Crystal record: KCuVN2 (P-4m2)

The formula and the starting structure were drawn at random, so another structure may well be more stable.

How was it computed?
We optimised the atoms and lattice with plane-wave PBEsol in VASP, keeping the symmetry. We then ran r2SCAN (VASP) on the result. For comparison we relaxed it with the machine-learned potential SevenNet-0.

Computing times, on virtual CPUs of a shared server
Method | k-points | One run
PBEsol (VASP) | 10×10×6 | 4.1 min on 1 CPU
r2SCAN (VASP) | 10×10×6 | 7.6 min on 4 CPUs
SevenNet-0 | n/a | under 1 s on 1 CPU
One run is the wall time to compute the 5-atom cell from scratch, at fixed geometry with those k-points, plus any analysis of its bands, orbitals and charges, which differs between methods.

A machine-learned potential finds that this structure, once disturbed, distorts and gains at least 17 meV per atom. The density of states is a broadened average over interpolated bands, and can be 20% or more from the value at the Fermi level itself. Bulk KCuVN2 was computed with parallel spins. At its relaxed geometry under PBEsol, the lower of two antiparallel starts ends within 15 meV per magnetic atom, so the true order is left open.

Where are the atoms?
{"space_group": "P-4m2 (No. 115)", "abc_angstrom": [3.491, 3.491, 6.144], "angles": [90, 90, 90], "sites": [["N", "2g", 0.5, 0, 0.3496], ["K", "1a", 0, 0, 0], ["V", "1c", 0.5, 0.5, 0.5], ["Cu", "1d", 0, 0, 0.5]]}

What is known of its stability?
At 0 K, SevenNet-0 finds it unstable, with imaginary vibration at the zone centre (down to 167i cm⁻¹).

What does the calculation predict?
Property | PBEsol | SevenNet-0 | r2SCAN
Formation energy (eV/atom) | −0.366 | −0.265 | n/a
Spin moment per atom (μB) | 0.17 | n/a | 0.20
Volume per atom (Å³) | 14.97 | 15.25 | n/a
Density of states at E_F (states/eV per atom) | 0.40 | n/a | 0.25

It has no band gap in PBEsol, and the states at the Fermi level are mainly V d.